Relaxed crystal structures

LiMoN2 (R3m), relaxed in vdW-DF3-opt2:
{"group": "R3m", "cell": {"a": 2.89, "c": 15.849}, "sites": [["Li", "3a", 0, 0, 0.502], ["Mo", "3a", 0, 0, 0.3297], ["N", "3a", 0, 0, 0.0733], ["N", "3a", 0, 0, 0.9187]]}

LiMoN2H (P3m1), relaxed in vdW-DF3-opt2:
{"group": "P3m1", "cell": {"a": 2.911, "c": 13.09}, "sites": [["H", "1a", 0, 0, 0.047], ["N", "1a", 0, 0, 0.1253], ["Mo", "1c", "2/3", "1/3", 0.2187], ["N", "1a", 0, 0, 0.3151], ["Li", "1b", "1/3", "2/3", 0.3885], ["Li", "1a", 0, 0, 0.6171], ["N", "1b", "1/3", "2/3", 0.7055], ["Mo", "1a", 0, 0, 0.8023], ["N", "1b", "1/3", "2/3", 0.8954], ["H", "1b", "1/3", "2/3", 0.9737]]}

MoN2H2 (R3m), relaxed in vdW-DF3-opt2:
{"group": "R3m", "cell": {"a": 2.928, "c": 16.17}, "sites": [["Mo", "3a", 0, 0, 0.3333], ["N", "3a", 0, 0, 0.0749], ["N", "3a", 0, 0, 0.9251], ["H", "3a", 0, 0, 0.1383], ["H", "3a", 0, 0, 0.8618]]}

LiWN2 (P63/mmc), relaxed in vdW-DF3-opt2:
{"group": "P6_3/mmc", "cell": {"a": 2.904, "c": 10.483}, "sites": [["Li", "2a", 0, 0, 0], ["W", "2d", "2/3", "1/3", 0.25], ["N", "4f", "1/3", "2/3", 0.1329]]}

LiWN2H3 (P-6m2), relaxed in vdW-DF3-opt2:
{"group": "P-6m2", "cell": {"a": 2.947, "c": 8.513}, "sites": [["Li", "1a", 0, 0, 0], ["W", "1d", "1/3", "2/3", 0.5], ["N", "2i", "2/3", "1/3", 0.3577], ["H", "1e", "2/3", "1/3", 0], ["H", "2i", "2/3", "1/3", 0.2369]]}

LiW2N4H3 (R3m), relaxed in vdW-DF3-opt2:
{"group": "R3m", "cell": {"a": 2.936, "c": 33.485}, "sites": [["H", "3a", 0, 0, 0], ["N", "3a", 0, 0, 0.0305], ["W", "3a", 0, 0, 0.4004], ["N", "3a", 0, 0, 0.1054], ["Li", "3a", 0, 0, 0.7994], ["H", "3a", 0, 0, 0.1718], ["N", "3a", 0, 0, 0.2026], ["W", "3a", 0, 0, 0.5724], ["N", "3a", 0, 0, 0.2754], ["H", "3a", 0, 0, 0.306]]}

LiMoN2H3 (P-6m2), relaxed in vdW-DF3-opt2:
{"group": "P-6m2", "cell": {"a": 2.94, "c": 8.482}, "sites": [["Li", "1a", 0, 0, 0], ["Mo", "1d", "1/3", "2/3", 0.5], ["N", "2i", "2/3", "1/3", 0.3578], ["H", "1e", "2/3", "1/3", 0], ["H", "2i", "2/3", "1/3", 0.2365]]}

LiWN2H2 (P3m1), relaxed in vdW-DF3-opt2:
{"group": "P3m1", "cell": {"a": 2.942, "c": 14.124}, "sites": [["H", "1a", 0, 0, 0], ["N", "1a", 0, 0, 0.0725], ["W", "1b", "1/3", "2/3", 0.1591], ["N", "1a", 0, 0, 0.2491], ["Li", "1c", "2/3", "1/3", 0.3146], ["Li", "1a", 0, 0, 0.469], ["H", "1c", "2/3", "1/3", 0.4576], ["H", "1c", "2/3", "1/3", 0.6168], ["N", "1c", "2/3", "1/3", 0.6894], ["W", "1a", 0, 0, 0.7753], ["N", "1c", "2/3", "1/3", 0.8613], ["H", "1c", "2/3", "1/3", 0.9338]]}

LiW2N4H3 (R3m), relaxed in vdW-DF3-opt2:
{"group": "R3m", "cell": {"a": 2.923, "c": 35.242}, "sites": [["H", "3a", 0, 0, 0], ["N", "3a", 0, 0, 0.029], ["W", "3a", 0, 0, 0.3971], ["N", "3a", 0, 0, 0.1003], ["Li", "3a", 0, 0, 0.4657], ["H", "3a", 0, 0, 0.1793], ["N", "3a", 0, 0, 0.2085], ["W", "3a", 0, 0, 0.5765], ["N", "3a", 0, 0, 0.2778], ["H", "3a", 0, 0, 0.3069]]}

LiW2N4H3 (P3m1), relaxed in vdW-DF3-opt2:
{"group": "P3m1", "cell": {"a": 2.934, "c": 11.486}, "sites": [["H", "1a", 0, 0, 0], ["N", "1a", 0, 0, 0.089], ["W", "1b", "1/3", "2/3", 0.1957], ["N", "1a", 0, 0, 0.3073], ["Li", "1c", "2/3", "1/3", 0.3869], ["H", "1b", "1/3", "2/3", 0.5274], ["N", "1b", "1/3", "2/3", 0.6168], ["W", "1a", 0, 0, 0.7228], ["N", "1b", "1/3", "2/3", 0.8287], ["H", "1b", "1/3", "2/3", 0.918]]}

LiW2N4H3 (P3m1), relaxed in vdW-DF3-opt2:
{"group": "P3m1", "cell": {"a": 2.931, "c": 12.676}, "sites": [["H", "1a", 0, 0, 0], ["N", "1a", 0, 0, 0.0808], ["W", "1b", "1/3", "2/3", 0.1775], ["N", "1a", 0, 0, 0.2776], ["Li", "1c", "2/3", "1/3", 0.3526], ["H", "1c", "2/3", "1/3", 0.5719], ["N", "1c", "2/3", "1/3", 0.6528], ["W", "1a", 0, 0, 0.7487], ["N", "1c", "2/3", "1/3", 0.8448], ["H", "1c", "2/3", "1/3", 0.9255]]}

LiW2N4H3 (Pm), relaxed in vdW-DF3-opt2:
{"group": "Pm", "cell": {"a": 5.106, "b": 2.922, "c": 5.69, "beta": 107.26}, "sites": [["W", "1a", 0.6667, 0, 0], ["W", "1b", 0.1565, 0.5, -0.0089], ["N", "1a", 0.9123, 0, 0.763], ["N", "1b", 0.4265, 0.5, 0.7737], ["H", "1a", 0.816, 0, 0.5768], ["H", "1b", 0.401, 0.5, 0.5885], ["N", "1a", 0.0732, 0, 0.224], ["N", "1b", 0.5679, 0.5, 0.2221], ["H", "1b", 0.5951, 0.5, 0.4073], ["Li", "1b", 0.0339, 0.5, 0.4414]]}
